Relaxed structures from a DFT study of SiCl4 adsorbed on GaAs(110), with one OH on each top Ga and one H on each top As

They can include metastable forms and reference structures, such as a clean host or a free molecule. Learned potentials proposed many of the starting structures, and made any amorphous part.

A slab (As30Cl4Ga30H24O12Si), relaxed in r2SCAN+rVV10 with the first 42 atoms held:
101
Lattice="11.9803 0 0 0 11.2952 0 0 0 33" pbc="T T F"
H 0.693 4.458 5.005
H 4.683 4.457 5.003
H 8.671 4.458 5
H 0.688 10.106 5.002
H 4.677 10.106 5
H 8.676 10.107 5.001
O 3.862 4.509 5.504
O 7.853 4.507 5.505
O 11.853 4.505 5.507
O 3.858 10.156 5.505
O 7.857 10.155 5.505
O 11.848 10.156 5.504
H 2.028 2.266 5.864
H 6.022 2.264 5.863
H 10.014 2.266 5.864
H 2.027 7.912 5.863
H 6.022 7.912 5.863
H 10.016 7.911 5.863
Ga 0.007 5.607 6.942
Ga 4 5.609 6.94
Ga 7.993 5.608 6.941
Ga 0.006 11.257 6.94
Ga 3.999 11.257 6.94
Ga 7.994 11.256 6.94
As 2.003 1.36 7.065
As 5.997 1.359 7.064
As 9.991 1.36 7.066
As 2.004 7.007 7.065
As 5.997 7.007 7.065
As 9.991 7.006 7.065
Ga 1.995 2.848 9.015
Ga 5.989 2.847 9.014
Ga 9.982 2.848 9.015
As 0 4.254 8.992
As 3.993 4.253 8.988
As 7.986 4.253 8.988
Ga 1.995 8.495 9.015
Ga 5.989 8.495 9.014
Ga 9.983 8.493 9.014
As -0.001 9.901 8.988
As 3.993 9.901 8.988
As 7.987 9.9 8.988
Ga 3.996 0 11
Ga 11.975 0.007 10.985
As 1.998 1.414 10.991
As 5.99 1.415 10.991
As 9.981 1.412 10.992
Ga 3.991 5.651 10.995
Ga 7.988 5.654 10.987
Ga 11.974 5.652 10.995
As 1.997 7.069 10.993
As 5.986 7.069 10.997
As 9.982 7.067 10.993
Ga 7.988 11.294 10.992
Ga 9.983 2.806 12.995
Ga 1.989 2.865 12.952
Ga 5.986 2.864 12.955
As 8 4.233 12.969
As 11.96 4.242 12.986
As 3.988 4.269 13.008
Ga 1.982 8.508 12.967
Ga 6 8.479 12.996
Ga 9.983 8.478 12.988
As 3.999 9.91 13.034
As 7.99 9.891 12.991
As 11.968 9.903 12.981
As 1.948 1.409 14.92
As 6.043 1.416 14.928
As 1.983 7.019 14.896
As 6.028 6.966 14.929
As 10 6.994 14.939
Ga 3.997 0.141 14.988
As 9.985 1.321 14.966
Ga 0.017 5.587 15.033
Ga 8.03 5.555 15.014
Ga 0.01 11.209 15.043
Ga 7.977 11.21 15.047
Ga 3.986 5.618 15.07
H 1.995 2.337 16.097
H 6.024 2.349 16.103
H 9.988 2.253 16.146
H 1.874 7.92 16.096
H 6.122 7.875 16.123
H 9.984 7.909 16.133
H 3.994 9.1 16.106
O 7.996 4.31 16.331
O 0.154 9.936 16.319
O 7.831 9.939 16.325
O 0.004 4.444 16.437
O 3.804 4.396 16.395
O 3.996 10.025 16.405
H 0.822 4.493 16.944
H 8.433 4.591 17.141
H 4.159 4.691 17.24
H 0.429 10.254 17.186
H 7.56 10.26 17.192
Cl 3.994 0.98 17.875
Cl 3.991 7.87 18.073
Si 3.995 10.102 18.138
Cl 2.208 10.131 19.18
Cl 5.784 10.13 19.176

A slab (As30Cl4Ga30H24O12Si), relaxed in r2SCAN+rVV10 with the first 42 atoms held:
101
Lattice="11.9803 0 0 0 11.2952 0 0 0 33" pbc="T T F"
H 0.693 4.458 5.005
H 4.683 4.457 5.003
H 8.671 4.458 5
H 0.688 10.106 5.002
H 4.677 10.106 5
H 8.676 10.107 5.001
O 3.862 4.509 5.504
O 7.853 4.507 5.505
O 11.853 4.505 5.507
O 3.858 10.156 5.505
O 7.857 10.155 5.505
O 11.848 10.156 5.504
H 2.028 2.266 5.864
H 6.022 2.264 5.863
H 10.014 2.266 5.864
H 2.027 7.912 5.863
H 6.022 7.912 5.863
H 10.016 7.911 5.863
Ga 0.007 5.607 6.942
Ga 4 5.609 6.94
Ga 7.993 5.608 6.941
Ga 0.006 11.257 6.94
Ga 3.999 11.257 6.94
Ga 7.994 11.256 6.94
As 2.003 1.36 7.065
As 5.997 1.359 7.064
As 9.991 1.36 7.066
As 2.004 7.007 7.065
As 5.997 7.007 7.065
As 9.991 7.006 7.065
Ga 1.995 2.848 9.015
Ga 5.989 2.847 9.014
Ga 9.982 2.848 9.015
As 0 4.254 8.992
As 3.993 4.253 8.988
As 7.986 4.253 8.988
Ga 1.995 8.495 9.015
Ga 5.989 8.495 9.014
Ga 9.983 8.493 9.014
As -0.001 9.901 8.988
As 3.993 9.901 8.988
As 7.987 9.9 8.988
Ga 7.989 0.001 10.983
As 1.998 1.407 11.007
As 5.986 1.403 10.968
As 9.985 1.409 10.99
Ga 0.012 5.64 11.005
Ga 3.972 5.664 10.981
Ga 7.995 5.68 10.97
As 1.991 7.085 11.006
As 5.981 7.072 10.999
As 9.999 7.07 10.993
Ga 0.004 11.29 10.995
Ga 3.987 11.279 11.018
Ga 5.989 2.927 12.859
Ga 1.995 2.783 13.029
Ga 9.962 2.851 12.957
As 0.004 4.214 12.995
As 3.959 4.247 12.96
As 7.996 4.289 12.957
Ga 1.998 8.469 13.03
Ga 6.002 8.48 13.001
Ga 9.993 8.489 12.982
As 0.007 9.892 13.003
As 7.992 9.898 12.983
As 4.002 9.89 13.064
As 6.019 1.518 14.802
As 9.975 1.391 14.925
As 1.97 6.926 14.943
As 5.97 6.971 14.931
As 9.964 6.999 14.919
Ga 7.95 0.046 14.952
As 1.996 1.286 15.031
Ga 3.984 5.545 15.024
Ga 7.973 5.592 15.037
Ga 11.925 5.553 15.041
Ga 4.109 0.05 15.052
Ga 11.923 11.206 15.062
H 6.017 2.416 16.001
H 9.929 2.309 16.115
H 10.005 7.912 16.114
H 1.993 2.222 16.208
H 1.977 7.817 16.154
H 5.971 7.839 16.16
O 4.131 4.308 16.343
O 11.484 9.982 16.326
O 7.417 10.199 16.296
O 8.144 4.44 16.428
O 11.944 4.375 16.416
H 5.766 10.24 16.481
O 4.759 10.284 16.525
H 7.376 4.438 17.008
H 11.208 4.506 17.023
H 3.645 4.521 17.145
H 7.882 10.242 17.137
H 11.796 10.198 17.211
Cl 2.3 9.96 17.525
Cl 4.802 1.109 18.316
Si 4.223 10.39 18.288
Cl 5.631 8.888 18.69
Cl 3.513 10.416 20.292

A slab (As30Cl4Ga30H24O12Si), relaxed in r2SCAN+rVV10 with the first 42 atoms held:
101
Lattice="11.9803 0 0 0 11.2952 0 0 0 33" pbc="T T F"
H 0.693 4.458 5.005
H 4.683 4.457 5.003
H 8.671 4.458 5
H 0.688 10.106 5.002
H 4.677 10.106 5
H 8.676 10.107 5.001
O 3.862 4.509 5.504
O 7.853 4.507 5.505
O 11.853 4.505 5.507
O 3.858 10.156 5.505
O 7.857 10.155 5.505
O 11.848 10.156 5.504
H 2.028 2.266 5.864
H 6.022 2.264 5.863
H 10.014 2.266 5.864
H 2.027 7.912 5.863
H 6.022 7.912 5.863
H 10.016 7.911 5.863
Ga 0.007 5.607 6.942
Ga 4 5.609 6.94
Ga 7.993 5.608 6.941
Ga 0.006 11.257 6.94
Ga 3.999 11.257 6.94
Ga 7.994 11.256 6.94
As 2.003 1.36 7.065
As 5.997 1.359 7.064
As 9.991 1.36 7.066
As 2.004 7.007 7.065
As 5.997 7.007 7.065
As 9.991 7.006 7.065
Ga 1.995 2.848 9.015
Ga 5.989 2.847 9.014
Ga 9.982 2.848 9.015
As 0 4.254 8.992
As 3.993 4.253 8.988
As 7.986 4.253 8.988
Ga 1.995 8.495 9.015
Ga 5.989 8.495 9.014
Ga 9.983 8.493 9.014
As -0.001 9.901 8.988
As 3.993 9.901 8.988
As 7.987 9.9 8.988
Ga 0 0.006 10.991
Ga 3.996 0.002 10.992
Ga 7.985 -0.001 10.993
As 1.998 1.415 10.992
As 5.992 1.415 10.995
As 9.982 1.418 10.989
Ga 3.999 5.639 11.001
Ga 0.006 5.658 10.99
Ga 7.98 5.653 10.991
As 2.005 7.064 10.993
As 5.987 7.067 10.997
As 9.983 7.063 10.992
Ga 9.985 2.886 12.938
Ga 1.996 2.838 12.975
Ga 6 2.817 12.995
As 4.003 4.233 13.008
As 0.013 4.266 12.991
As 7.976 4.261 12.996
Ga 1.994 8.5 12.967
Ga 5.99 8.48 12.991
Ga 9.984 8.504 12.964
As 0.001 9.909 12.998
As 3.997 9.895 12.993
As 7.983 9.9 12.998
As 2.002 1.347 14.928
As 9.989 1.422 14.878
As 2.006 7.011 14.912
As 5.994 6.991 14.948
As 9.996 7.02 14.908
As 6.017 1.315 14.955
Ga 0.004 5.618 15.042
Ga 8.01 5.617 15.046
Ga 3.997 11.223 15.046
Ga 11.947 11.291 15.033
Ga 3.988 5.596 15.051
Ga 8.055 11.246 15.053
H 2.021 2.278 16.109
H 6.029 2.253 16.133
H 10.017 2.308 16.093
H 2.054 7.912 16.117
H 5.993 7.91 16.14
H 10.006 7.921 16.111
O 3.884 9.992 16.377
O 3.754 4.497 16.477
O 7.965 4.521 16.49
O 11.837 4.539 16.493
O 8.22 10.12 16.463
O 11.615 10.256 16.492
H 9.133 10.128 16.782
H 8.822 4.472 16.925
H 0.43 9.963 16.947
H 0.698 4.434 16.95
H 4.544 4.398 17.02
H 4.286 10.296 17.197
Cl 6.412 0.127 18.62
Cl 3.436 1.535 18.678
Cl 6.155 3.391 18.95
Si 5.315 1.617 19.436
Cl 5.252 1.415 21.444

A slab (As30Cl4Ga30H24O12Si), relaxed in r2SCAN+rVV10 with the first 42 atoms held:
101
Lattice="11.9803 0 0 0 11.2952 0 0 0 33" pbc="T T F"
H 0.693 4.458 5.005
H 4.683 4.457 5.003
H 8.671 4.458 5
H 0.688 10.106 5.002
H 4.677 10.106 5
H 8.676 10.107 5.001
O 3.862 4.509 5.504
O 7.853 4.507 5.505
O 11.853 4.505 5.507
O 3.858 10.156 5.505
O 7.857 10.155 5.505
O 11.848 10.156 5.504
H 2.028 2.266 5.864
H 6.022 2.264 5.863
H 10.014 2.266 5.864
H 2.027 7.912 5.863
H 6.022 7.912 5.863
H 10.016 7.911 5.863
Ga 0.007 5.607 6.942
Ga 4 5.609 6.94
Ga 7.993 5.608 6.941
Ga 0.006 11.257 6.94
Ga 3.999 11.257 6.94
Ga 7.994 11.256 6.94
As 2.003 1.36 7.065
As 5.997 1.359 7.064
As 9.991 1.36 7.066
As 2.004 7.007 7.065
As 5.997 7.007 7.065
As 9.991 7.006 7.065
Ga 1.995 2.848 9.015
Ga 5.989 2.847 9.014
Ga 9.982 2.848 9.015
As 0 4.254 8.992
As 3.993 4.253 8.988
As 7.986 4.253 8.988
Ga 1.995 8.495 9.015
Ga 5.989 8.495 9.014
Ga 9.983 8.493 9.014
As -0.001 9.901 8.988
As 3.993 9.901 8.988
As 7.987 9.9 8.988
Ga -0.001 0.003 10.991
Ga 7.986 0.003 10.989
As 1.997 1.416 10.992
As 5.989 1.415 10.988
As 9.983 1.416 10.998
Ga 7.991 5.645 10.997
Ga 11.974 5.646 10.999
Ga 3.991 5.658 10.986
As 1.991 7.064 10.995
As 5.993 7.064 10.995
As 9.982 7.066 10.995
Ga 3.991 11.294 10.996
Ga 9.982 2.816 13.001
Ga 1.998 2.856 12.963
Ga 5.985 2.862 12.952
As 7.996 4.247 13.005
As 11.971 4.243 13.003
As 3.991 4.263 12.985
Ga 1.993 8.489 12.978
Ga 5.99 8.495 12.975
Ga 9.98 8.508 12.966
As 0.003 9.902 12.994
As 3.991 9.898 13.004
As 7.982 9.909 12.995
As 2.009 1.376 14.912
As 5.978 1.391 14.897
As 2.003 6.995 14.928
As 5.996 7.004 14.925
As 9.992 7.019 14.911
As 9.992 1.314 14.962
Ga 4.003 5.599 15.042
Ga 7.997 5.614 15.048
Ga 11.979 5.605 15.045
Ga 3.999 11.269 15.044
Ga 7.946 11.267 15.046
Ga 0.04 11.24 15.05
H 2.031 2.277 16.117
H 5.983 2.302 16.091
H 2.019 7.898 16.132
H 6.019 7.913 16.124
H 10.027 7.913 16.123
H 10.02 2.232 16.154
O 7.625 10.154 16.445
O 3.883 4.472 16.46
O 7.904 4.535 16.503
O 11.785 4.506 16.476
O 0.078 10.099 16.462
O 3.883 10.196 16.502
H 8.758 4.453 16.943
H 8.424 9.888 16.912
H 0.937 10.113 16.9
H 4.733 10.114 16.95
H 0.601 4.451 17.015
H 4.676 4.481 17.006
Cl 7.764 1.992 18.463
Cl 9.964 10.841 18.742
Si 8.346 0.42 19.6
Cl 6.838 10.382 19.774
Cl 8.858 1.087 21.441

A slab (As30Cl4Ga30H24O12Si), relaxed in r2SCAN+rVV10 with the first 42 atoms held:
101
Lattice="11.9803 0 0 0 11.2952 0 0 0 33" pbc="T T F"
H 0.693 4.458 5.005
H 4.683 4.457 5.003
H 8.671 4.458 5
H 0.688 10.106 5.002
H 4.677 10.106 5
H 8.676 10.107 5.001
O 3.862 4.509 5.504
O 7.853 4.507 5.505
O 11.853 4.505 5.507
O 3.858 10.156 5.505
O 7.857 10.155 5.505
O 11.848 10.156 5.504
H 2.028 2.266 5.864
H 6.022 2.264 5.863
H 10.014 2.266 5.864
H 2.027 7.912 5.863
H 6.022 7.912 5.863
H 10.016 7.911 5.863
Ga 0.007 5.607 6.942
Ga 4 5.609 6.94
Ga 7.993 5.608 6.941
Ga 0.006 11.257 6.94
Ga 3.999 11.257 6.94
Ga 7.994 11.256 6.94
As 2.003 1.36 7.065
As 5.997 1.359 7.064
As 9.991 1.36 7.066
As 2.004 7.007 7.065
As 5.997 7.007 7.065
As 9.991 7.006 7.065
Ga 1.995 2.848 9.015
Ga 5.989 2.847 9.014
Ga 9.982 2.848 9.015
As 0 4.254 8.992
As 3.993 4.253 8.988
As 7.986 4.253 8.988
Ga 1.995 8.495 9.015
Ga 5.989 8.495 9.014
Ga 9.983 8.493 9.014
As -0.001 9.901 8.988
As 3.993 9.901 8.988
As 7.987 9.9 8.988
Ga -0.001 0.001 10.998
Ga 7.982 0.006 10.985
As 1.996 1.416 10.983
As 5.986 1.414 10.992
As 9.984 1.415 11.004
Ga 7.987 5.633 11.005
Ga 4.005 5.67 10.974
Ga 11.968 5.657 10.994
As 1.994 7.067 11.001
As 6.001 7.068 10.996
As 9.976 7.066 10.984
Ga 3.995 11.292 10.997
Ga 2 2.913 12.907
Ga 9.976 8.508 12.949
Ga 5.983 2.817 12.989
Ga 9.982 2.8 13.022
As 7.985 4.215 13.006
As 4.015 4.266 12.957
As 11.956 4.258 12.999
Ga 2.002 8.498 12.986
Ga 5.991 8.471 12.998
As 0.004 9.906 13.013
As 4.002 9.899 13.01
As 7.974 9.896 12.975
As 2.024 1.482 14.845
As 2.007 6.998 14.929
As 5.998 6.968 14.943
As 9.955 7.024 14.873
Ga 0.105 0.018 15.031
Ga 3.95 0.018 15.019
As 6.001 1.344 14.962
As 9.995 1.29 14.993
Ga 3.99 5.56 15.021
Ga 8.009 5.566 15.047
Ga 11.957 5.663 15.009
Ga 7.98 11.189 15.042
H 6 2.284 16.137
H 2.042 2.37 16.056
H 1.998 7.885 16.142
H 6.036 7.884 16.138
H 9.967 7.924 16.071
H 9.966 2.218 16.175
O 3.961 4.274 16.296
O 7.85 9.917 16.326
O 8.069 4.384 16.415
O 3.471 10.269 16.445
O 0.509 10.295 16.512
H 1.472 10.289 16.662
Cl 11.877 4.406 16.803
H 8.703 4.644 17.092
H 4.176 10.07 17.067
H 3.831 4.605 17.189
H 8.187 10.189 17.187
H 11.848 9.205 17.281
O 11.436 8.41 17.782
Cl 8.855 7.309 18.762
Si 10.438 8.577 19.004
Cl 9.698 10.492 19.113
Cl 11.304 8.151 20.787

A slab (As30Cl4Ga30H24O12Si), relaxed in r2SCAN+rVV10 with the first 42 atoms held:
101
Lattice="11.9803 0 0 0 11.2952 0 0 0 33" pbc="T T F"
H 0.693 4.458 5.005
H 4.683 4.457 5.003
H 8.671 4.458 5
H 0.688 10.106 5.002
H 4.677 10.106 5
H 8.676 10.107 5.001
O 3.862 4.509 5.504
O 7.853 4.507 5.505
O 11.853 4.505 5.507
O 3.858 10.156 5.505
O 7.857 10.155 5.505
O 11.848 10.156 5.504
H 2.028 2.266 5.864
H 6.022 2.264 5.863
H 10.014 2.266 5.864
H 2.027 7.912 5.863
H 6.022 7.912 5.863
H 10.016 7.911 5.863
Ga 0.007 5.607 6.942
Ga 4 5.609 6.94
Ga 7.993 5.608 6.941
Ga 0.006 11.257 6.94
Ga 3.999 11.257 6.94
Ga 7.994 11.256 6.94
As 2.003 1.36 7.065
As 5.997 1.359 7.064
As 9.991 1.36 7.066
As 2.004 7.007 7.065
As 5.997 7.007 7.065
As 9.991 7.006 7.065
Ga 1.995 2.848 9.015
Ga 5.989 2.847 9.014
Ga 9.982 2.848 9.015
As 0 4.254 8.992
As 3.993 4.253 8.988
As 7.986 4.253 8.988
Ga 1.995 8.495 9.015
Ga 5.989 8.495 9.014
Ga 9.983 8.493 9.014
As -0.001 9.901 8.988
As 3.993 9.901 8.988
As 7.987 9.9 8.988
Ga 3.991 0 10.993
As 1.996 1.406 10.989
As 5.995 1.41 10.981
As 9.983 1.411 11
Ga 11.975 5.641 11.002
Ga 3.979 5.669 10.978
Ga 7.997 5.662 10.986
As 1.984 7.074 11.001
As 5.99 7.067 10.985
As 9.989 7.074 10.997
Ga 7.994 11.289 11.002
Ga 11.979 11.288 11
Ga 5.991 2.918 12.893
Ga 2.011 2.827 12.97
Ga 9.956 2.816 13
As 11.976 4.2 12.98
As 3.977 4.27 12.965
As 8 4.28 12.99
Ga 2.006 8.476 13.008
Ga 5.986 8.502 12.958
Ga 9.985 8.469 13.006
As 0.002 9.884 13.013
As 3.99 9.908 13.008
As 7.992 9.895 13.021
As 5.972 1.489 14.835
As 2.026 6.947 14.933
As 6.004 7.024 14.886
As 10.028 6.955 14.932
Ga 4.048 0.019 15.021
Ga 7.875 0.004 15.038
As 9.941 1.327 14.98
As 2.007 1.365 14.951
Ga 0.03 5.529 15.015
Ga 4.054 5.581 15.037
Ga 11.978 11.281 15.019
Ga 7.993 5.612 15.059
H 1.981 2.294 16.133
H 5.998 2.368 16.052
H 1.995 7.839 16.145
H 5.929 7.938 16.073
H 10.075 7.851 16.134
H 9.985 2.256 16.162
O 11.977 4.282 16.331
O 4.077 4.443 16.442
O 7.798 4.382 16.375
O 4.507 10.266 16.45
O 7.449 10.308 16.534
H 6.482 10.335 16.666
Cl 0.08 9.998 16.798
H 4.904 4.517 16.931
H 3.83 10.162 17.125
H 0.259 4.617 17.194
H 8.208 4.648 17.206
H 7.915 9.047 17.161
O 8.215 8.138 17.533
Cl 5.895 6.71 18.847
Si 7.793 7.477 18.909
Cl 9.067 5.905 19.22
Cl 7.902 8.736 20.494

A slab (As30Cl4Ga30H24O12Si), relaxed in r2SCAN+rVV10 with the first 42 atoms held:
101
Lattice="11.9803 0 0 0 11.2952 0 0 0 33" pbc="T T F"
H 0.693 4.458 5.005
H 4.683 4.457 5.003
H 8.671 4.458 5
H 0.688 10.106 5.002
H 4.677 10.106 5
H 8.676 10.107 5.001
O 3.862 4.509 5.504
O 7.853 4.507 5.505
O 11.853 4.505 5.507
O 3.858 10.156 5.505
O 7.857 10.155 5.505
O 11.848 10.156 5.504
H 2.028 2.266 5.864
H 6.022 2.264 5.863
H 10.014 2.266 5.864
H 2.027 7.912 5.863
H 6.022 7.912 5.863
H 10.016 7.911 5.863
Ga 0.007 5.607 6.942
Ga 4 5.609 6.94
Ga 7.993 5.608 6.941
Ga 0.006 11.257 6.94
Ga 3.999 11.257 6.94
Ga 7.994 11.256 6.94
As 2.003 1.36 7.065
As 5.997 1.359 7.064
As 9.991 1.36 7.066
As 2.004 7.007 7.065
As 5.997 7.007 7.065
As 9.991 7.006 7.065
Ga 1.995 2.848 9.015
Ga 5.989 2.847 9.014
Ga 9.982 2.848 9.015
As 0 4.254 8.992
As 3.993 4.253 8.988
As 7.986 4.253 8.988
Ga 1.995 8.495 9.015
Ga 5.989 8.495 9.014
Ga 9.983 8.493 9.014
As -0.001 9.901 8.988
As 3.993 9.901 8.988
As 7.987 9.9 8.988
Ga 4 0.018 10.977
Ga 11.97 0.009 10.99
As 1.994 1.419 10.996
As 5.998 1.425 10.995
As 9.975 1.418 10.982
Ga 0 5.636 11.01
Ga 3.985 5.647 10.995
Ga 7.99 5.654 10.989
As 1.989 7.063 10.985
As 5.986 7.053 10.989
As 9.99 7.061 11.002
Ga 7.985 11.283 11.004
Ga 1.984 8.557 12.91
Ga 2.005 2.816 13.003
Ga 9.978 2.829 12.968
Ga 5.98 2.861 12.974
As 0.005 4.233 13.028
As 7.99 4.25 12.991
As 3.981 4.26 13.011
Ga 5.974 8.472 12.97
Ga 10.003 8.472 12.999
As 4.004 9.906 12.959
As 7.983 9.859 12.999
As 11.961 9.931 13.002
As 2.029 1.312 14.944
As 9.962 1.337 14.893
As 5.994 1.355 14.892
As 5.982 6.996 14.945
As 2.005 7.127 14.86
Ga 0.095 5.636 15.048
Ga 7.995 5.626 15.009
Ga 3.933 5.659 15.032
As 10.023 6.976 14.972
Ga 4.03 11.213 15.026
Ga 7.979 11.229 15.024
Ga 11.978 11.259 15.08
H 2.096 2.219 16.138
H 6.001 2.231 16.115
H 9.874 2.273 16.058
H 6.035 7.91 16.137
H 2.001 8.016 16.072
H 10.002 7.894 16.163
O 11.866 10.014 16.388
O 4.092 10.055 16.416
O 7.8 10.096 16.432
O 0.461 4.616 16.54
O 3.485 4.61 16.461
H 1.42 4.652 16.712
Cl 7.947 4.347 16.793
H 4.935 10.113 16.881
H 0.034 3.297 17.145
H 4.177 4.494 17.119
H 8.434 10.277 17.134
H 0.187 10.335 17.246
O 11.864 2.346 17.487
Cl 9.395 1.222 18.785
Si 11.328 1.888 18.908
Cl 0.471 0.296 19.52
Cl 11.41 3.349 20.31
